Relaxed structures from a DFT study of gaseous In(vinyl)3; name: trivinylindium

They can include metastable forms and fragments. An ion may have rearranged or come apart. Learned potentials proposed many of the starting structures.

The neutral form of In(vinyl)3 (6 C, 9 H and 1 In atoms, singlet), relaxed in ωB97X-D3(BJ):
16
pbc="F F F"
In -0.004 0.001 -0.004
C -0.239 2.754 1.259
C 0.437 2.056 0.336
H -0.043 3.817 1.46
H -1.034 2.3 1.867
H 1.214 2.591 -0.227
C -1.846 -2.243 0.889
C -1.56 -0.949 1.094
H -1.297 -2.853 0.158
H -2.639 -2.77 1.438
H -2.158 -0.419 1.848
C 2.09 -0.512 -2.143
C 1.114 -1.104 -1.438
H 2.345 0.548 -2.01
H 2.689 -1.049 -2.892
H 0.931 -2.169 -1.635

The cation of In(vinyl)3 (6 C, 9 H and 1 In atoms, charge +1, doublet), relaxed in ωB97X-D3(BJ):
16
pbc="F F F"
In -0.083 0.264 0.992
C 1.824 2.309 -0.125
C 0.768 2.131 0.679
H 2.285 3.297 -0.243
H 2.289 1.496 -0.695
H 0.357 2.984 1.231
C -1.664 -2.282 1.133
C -1.059 -1.341 1.868
H -1.662 -2.279 0.036
H -2.205 -3.111 1.605
H -1.1 -1.394 2.961
C -0.149 -0.043 -2.126
C 0.442 -0.755 -1.19
H -0.618 -0.549 -2.988
H -0.221 1.053 -2.097
H 0.796 -1.781 -1.041

The anion of In(vinyl)3 (6 C, 9 H and 1 In atoms, charge -1, doublet), relaxed in ωB97X-D3(BJ):
16
pbc="F F F"
In -0.918 0.419 -0.296
C 1.369 2.311 0.794
C 0.056 2.028 0.842
H 1.828 3.145 1.353
H 2.064 1.711 0.189
H -0.548 2.697 1.48
C -2.024 -2.297 0.905
C -1.986 -0.959 1.044
H -2.594 -2.96 1.578
H -1.481 -2.81 0.098
H -2.578 -0.56 1.886
C 1.583 -0.213 -2.163
C 0.612 -0.723 -1.386
H 1.689 0.871 -2.32
H 2.325 -0.836 -2.691
H 0.604 -1.826 -1.315
